Relaxed structures: Fm-3m Cu(100) on I41md TaAs(001)

2 cells of Cu(100) on 1 of TaAs(001), with [010] along [010]; the film is strained by −3.7% and −3.7% in the plane and +4.4% along its normal. The learned potential PET-MAD placed the film on the substrate, for up to three pairs of terminations. DFT then relaxed up to 6 Å on each side of the interface, with the rest of the substrate held and the rest of the film rigid, and the same atoms of each slab alone.

The interface (As4Cu14Ta4), relaxed in r2SCAN+rVV10:
22
Lattice="3.4374 0 0 0 3.4374 0 0 0 35.84" pbc="T T F"
As 0.003 1.709 6.539
Ta 1.725 3.426 7.497
As 0.004 3.435 9.501
Ta 1.722 1.717 10.484
As 1.72 3.436 12.423
Ta 0.001 1.717 13.383
As 1.719 1.719 15.347
Ta 0.001 0.001 16.288
Cu 1.715 0.001 18.421
Cu 3.433 1.72 18.383
Cu 3.433 0.002 20.268
Cu 1.714 1.72 20.281
Cu 1.713 0.002 22.129
Cu 3.432 1.72 22.125
Cu 3.432 0.002 23.987
Cu 1.713 1.72 23.987
Cu 1.713 0.002 25.826
Cu 3.432 1.721 25.826
Cu 3.43 0.001 27.676
Cu 1.711 1.719 27.676
Cu 1.711 0 29.482
Cu 3.43 1.718 29.482

The strained slab of Fm-3m Cu(100) alone (Cu14), relaxed in r2SCAN+rVV10:
14
Lattice="3.4374 0 0 0 3.4374 0 0 0 24" pbc="T T F"
Cu 1.712 0 6.454
Cu 3.43 1.719 6.454
Cu 3.43 0 8.279
Cu 1.711 1.719 8.278
Cu 1.712 0.002 10.146
Cu 3.431 1.72 10.146
Cu 3.431 0.002 12.002
Cu 1.713 1.721 12.002
Cu 1.713 0.003 13.841
Cu 3.431 1.721 13.841
Cu 3.429 0.001 15.69
Cu 1.71 1.719 15.69
Cu 1.711 0 17.496
Cu 3.429 1.719 17.496
